Relaxed structures: R-3m Sr2NBr(10-14) on P63/mmc SrAgP(0001)

2 cells of Sr2NBr(10-14) on 4 of SrAgP(0001), with [1-210] along [01-10]; the film is strained by +2.5% and −3.0% in the plane and +0.3% along its normal. The learned potential PET-MAD placed the film on the substrate, for up to three pairs of terminations. DFT then relaxed up to 6 Å on each side of the interface, with the rest of the substrate held and the rest of the film rigid, and the same atoms of each slab alone.

The interface (24 Ag, 14 Br, 14 N, 24 P and 52 Sr atoms), relaxed in r2SCAN+rVV10:
128
Lattice="-6.591 -3.8053 0 4.394 -7.6106 0 0 0 57.6" pbc="T T F"
Sr -2.11 -11.363 6.876
Sr -4.307 -7.558 6.876
Ag -0.117 -5.142 8.329
Ag -2.314 -1.337 8.329
P 2.198 -6.341 8.403
P 0.001 -2.536 8.403
Ag -2.113 -8.83 8.617
Ag -4.31 -5.025 8.617
P -0.034 -10.166 8.764
P -2.231 -6.36 8.764
Sr 0.042 -7.587 10.566
Sr -2.155 -3.781 10.566
Sr 2.164 -3.825 10.627
Sr -0.033 -0.02 10.627
P -2.197 -8.879 12.655
Ag -2.197 -6.342 12.655
Ag 2.197 -6.342 12.655
P -4.394 -5.074 12.655
P 0 -5.074 12.655
Ag -4.394 -2.537 12.655
Ag 0 -2.537 12.655
P -2.197 -1.268 12.655
Sr 0 -7.611 14.718
Sr -2.197 -3.805 14.718
Sr 2.197 -3.805 14.718
Sr 0 0 14.718
Ag -2.197 -8.879 16.78
P -2.197 -6.342 16.78
P 2.197 -6.342 16.78
Ag -4.394 -5.074 16.78
Ag 0 -5.074 16.78
P -4.394 -2.537 16.78
P 0 -2.537 16.78
Ag -2.197 -1.268 16.78
Sr 0 -7.611 18.843
Sr -2.197 -3.805 18.843
Sr 2.197 -3.805 18.843
Sr 0 0 18.843
P -2.197 -8.879 20.906
Ag -2.197 -6.342 20.906
Ag 2.197 -6.342 20.906
P -4.394 -5.074 20.906
P 0 -5.074 20.906
Ag -4.394 -2.537 20.906
Ag 0 -2.537 20.906
P -2.197 -1.268 20.906
Sr 0 -7.611 22.969
Sr -2.197 -3.805 22.969
Sr 2.197 -3.805 22.969
Sr 0 0 22.969
Ag -2.197 -8.879 25.032
P -2.197 -6.342 25.032
P 2.197 -6.342 25.032
Ag -4.394 -5.074 25.032
Ag 0 -5.074 25.032
P -4.394 -2.537 25.032
P 0 -2.537 25.032
Ag -2.197 -1.268 25.032
Sr -2.171 -3.782 27.038
Sr 0.023 -7.605 27.063
Sr 2.187 -3.82 27.146
Sr -0.05 -0.041 27.105
Ag -0.135 -10.218 29.002
P -4.317 -5.078 28.983
P -2.222 -8.858 29.072
P -2.192 -1.279 29.08
Ag -2.202 -6.35 29.154
Ag 2.279 -6.358 29.333
Ag 0.144 -2.463 29.313
P 0.063 -5.055 29.584
Sr -2.281 -3.681 30.762
Sr -0.068 -7.804 30.852
Sr -3.886 -7.939 31.87
Br -0.157 -2.361 33.006
N -0.986 -8.052 33.167
Sr -0.344 -5.58 33.222
Sr -1.985 -10.416 33.312
N 2.055 -6.105 33.336
Br -3.507 -4.308 33.36
Sr 1.473 -8.577 33.665
Sr -1.188 -8.087 35.819
Sr 2.21 -6.082 35.886
N -1.9 -10.529 36.079
N 1.399 -8.623 36.143
Br -4.121 -6.704 36.118
Br -0.814 -4.823 36.153
Sr -0.448 -1.576 36.338
Sr -3.79 -3.49 36.373
Sr -1.854 -10.603 38.747
Sr 1.442 -8.7 38.747
Br -1.53 -7.366 38.993
Br 1.765 -5.463 38.993
N -3.728 -3.562 38.991
N -0.433 -1.659 38.991
Sr -4.507 -6.032 39.232
Sr -1.212 -4.13 39.232
Sr -3.681 -3.633 41.64
Sr -0.385 -1.73 41.64
Br -2.259 -9.909 41.886
Br 1.037 -8.007 41.886
N -4.456 -6.106 41.884
N -1.161 -4.203 41.884
Sr -1.94 -6.673 42.125
Sr 1.355 -4.771 42.125
Sr -4.409 -6.177 44.534
Sr -1.114 -4.274 44.534
N -1.889 -6.747 44.778
N 1.406 -4.844 44.778
Br -4.086 -2.939 44.78
Br -0.79 -1.037 44.78
Sr -2.669 -9.217 45.019
Sr 0.627 -7.314 45.019
Sr -1.83 -6.855 47.47
Sr 1.466 -4.953 47.47
N -2.613 -9.311 47.661
N 0.682 -7.408 47.661
Br -4.783 -5.545 47.668
Br -1.487 -3.643 47.668
Sr -0.081 -9.898 47.828
Sr 3.214 -7.995 47.828
N 0.034 -10.095 50.31
Sr -2.509 -9.493 50.307
N 3.329 -8.192 50.31
Sr 0.786 -7.59 50.307
Br -2.186 -6.244 50.745
Sr -5.218 -4.796 50.707
Br 1.109 -4.341 50.745
Sr -1.923 -2.893 50.707

The strained slab of R-3m Sr2NBr(10-14) alone (14 Br, 14 N and 28 Sr atoms), relaxed in r2SCAN+rVV10:
56
Lattice="-6.591 -3.8053 0 4.394 -7.6106 0 0 0 30.72" pbc="T T F"
Br -3.436 -4.125 6.482
Br -0.14 -2.221 6.483
Sr -3.703 -7.467 6.564
Sr -0.408 -5.565 6.564
Sr -2.017 -10.384 6.951
Sr 1.278 -8.482 6.951
N -1.262 -7.889 6.953
N 2.033 -5.987 6.953
Sr -1.151 -8.078 9.428
Sr 2.144 -6.175 9.428
N -1.909 -10.572 9.573
N 1.387 -8.669 9.573
Br -4.132 -6.722 9.566
Br -0.836 -4.819 9.566
Sr -3.789 -3.509 9.771
Sr -0.494 -1.606 9.771
Sr -1.857 -10.653 12.22
Sr 1.439 -8.75 12.22
Br -1.533 -7.416 12.466
Br 1.762 -5.513 12.466
N -3.731 -3.612 12.464
N -0.435 -1.71 12.464
Sr -4.51 -6.082 12.705
Sr -1.214 -4.18 12.705
Sr -3.684 -3.683 15.114
Sr -0.388 -1.781 15.114
Br -2.261 -9.959 15.359
Br 1.034 -8.057 15.359
N -4.459 -6.156 15.358
N -1.164 -4.253 15.358
Sr -1.943 -6.723 15.599
Sr 1.353 -4.821 15.599
Sr -4.412 -6.227 18.007
Sr -1.117 -4.324 18.007
N -1.892 -6.797 18.251
N 1.403 -4.894 18.251
Br -4.088 -2.99 18.253
Br -0.793 -1.087 18.253
Sr -2.671 -9.267 18.492
Sr 0.624 -7.364 18.492
Sr -1.832 -6.905 20.944
Sr 1.463 -5.003 20.944
N -2.616 -9.361 21.134
N 0.68 -7.459 21.134
Br -4.785 -5.596 21.141
Br -1.49 -3.693 21.141
Sr -0.084 -9.948 21.301
Sr 3.212 -8.046 21.301
Sr -2.512 -9.543 23.781
Sr 0.784 -7.64 23.781
N -4.363 -2.535 23.783
N -1.067 -0.632 23.783
Br -2.189 -6.294 24.218
Sr -5.221 -4.846 24.18
Br 1.106 -4.391 24.218
Sr -1.925 -2.943 24.18

The interface (24 Ag, 14 Br, 14 N, 24 P and 52 Sr atoms), relaxed in r2SCAN+rVV10:
128
Lattice="-6.591 -3.8053 0 4.394 -7.6106 0 0 0 60.48" pbc="T T F"
Ag 0.385 -4.852 7.639
Ag -1.812 -1.047 7.639
P 2.133 -6.38 8.257
P -0.064 -2.574 8.257
Sr 2.095 -3.865 9.947
Sr -0.101 -0.06 9.947
Sr 0.096 -7.554 10.041
Sr -2.101 -3.749 10.041
P -2.18 -8.869 12.006
Ag -2.211 -6.35 11.968
P -4.377 -5.064 12.006
Ag -4.408 -2.545 11.968
Ag 2.224 -6.329 12.051
P -0.011 -5.08 12.105
Ag 0.027 -2.523 12.051
P -2.208 -1.274 12.105
Sr 0 -7.611 14.092
Sr -2.197 -3.805 14.092
Sr 2.197 -3.805 14.092
Sr 0 0 14.092
Ag -2.197 -8.879 16.155
P -2.197 -6.342 16.155
P 2.197 -6.342 16.155
Ag -4.394 -5.074 16.155
Ag 0 -5.074 16.155
P -4.394 -2.537 16.155
P 0 -2.537 16.155
Ag -2.197 -1.268 16.155
Sr 0 -7.611 18.218
Sr -2.197 -3.805 18.218
Sr 2.197 -3.805 18.218
Sr 0 0 18.218
P -2.197 -8.879 20.281
Ag -2.197 -6.342 20.281
Ag 2.197 -6.342 20.281
P -4.394 -5.074 20.281
P 0 -5.074 20.281
Ag -4.394 -2.537 20.281
Ag 0 -2.537 20.281
P -2.197 -1.268 20.281
Sr 0 -7.611 22.343
Sr -2.197 -3.805 22.343
Sr 2.197 -3.805 22.343
Sr 0 0 22.343
Ag -2.197 -8.879 24.406
P -2.197 -6.342 24.406
P 2.197 -6.342 24.406
Ag -4.394 -5.074 24.406
Ag 0 -5.074 24.406
P -4.394 -2.537 24.406
P 0 -2.537 24.406
Ag -2.197 -1.268 24.406
Sr 0 -7.611 26.469
Sr -2.197 -3.805 26.469
Sr 2.197 -3.805 26.469
Sr 0 0 26.469
P -2.21 -8.884 28.447
P -4.413 -5.086 28.454
P 2.211 -8.866 28.606
Ag -2.182 -6.331 28.579
Ag 2.172 -6.344 28.581
P 0.015 -5.065 28.604
Ag -0.038 -2.564 28.586
Ag -4.373 -2.527 28.558
Sr -4.32 -7.539 30.541
Sr -6.516 -3.77 30.468
Sr -0.094 -7.67 30.624
Sr -2.347 -3.89 30.683
P -2.301 -6.382 32.257
P -4.555 -2.689 32.255
Ag -1.906 -8.707 32.82
Ag -4.016 -4.94 33.27
Br 1.421 -6.685 34.88
Sr -3.286 -2.36 35.095
Sr 0.013 -0.48 35.131
Sr -1.563 -5.375 35.404
N -4.128 -4.801 35.521
Sr 1.727 -3.48 35.541
N -0.814 -2.851 35.488
Br -1.905 -8.663 35.568
Sr -4.007 -4.944 37.999
Sr -0.739 -3.051 37.992
Br 0.701 -9.298 38.182
Br 3.972 -7.425 38.189
N -1.489 -5.518 38.201
N 1.791 -3.618 38.186
Sr 1.015 -6.075 38.384
Sr -2.28 -7.96 38.473
Sr -1.453 -5.593 40.836
Sr 1.843 -3.691 40.836
N -2.228 -8.066 41.08
N 1.067 -6.163 41.08
Br -4.425 -4.259 41.081
Br -1.129 -2.356 41.081
Sr 0.288 -8.634 41.321
Sr 3.583 -6.731 41.321
Sr -2.181 -8.137 43.729
Sr 1.114 -6.234 43.729
N 0.339 -8.707 43.973
N 3.634 -6.804 43.973
Br -1.858 -4.9 43.975
Br 1.438 -2.997 43.975
Sr -4.834 -3.567 44.214
Sr -1.539 -1.664 44.214
Sr 0.386 -8.778 46.623
Sr 3.681 -6.875 46.623
Br -2.586 -7.444 46.868
Br 0.709 -5.541 46.868
N -4.784 -3.64 46.866
N -1.488 -1.737 46.866
Sr -2.267 -4.208 47.107
Sr 1.028 -2.305 47.107
Sr -4.724 -3.749 49.559
Sr -1.429 -1.846 49.559
N -2.212 -4.302 49.749
N 1.083 -2.399 49.749
Br 0.012 -8.147 49.757
Br 3.308 -6.244 49.757
Sr -2.975 -6.792 49.916
Sr 0.32 -4.889 49.916
N -2.861 -6.988 52.399
N 0.435 -5.086 52.399
Sr -2.108 -4.484 52.396
Sr 1.187 -2.581 52.396
Sr -0.423 -7.397 52.796
Sr 2.872 -5.495 52.796
Br -5.081 -3.137 52.833
Br -1.785 -1.234 52.833
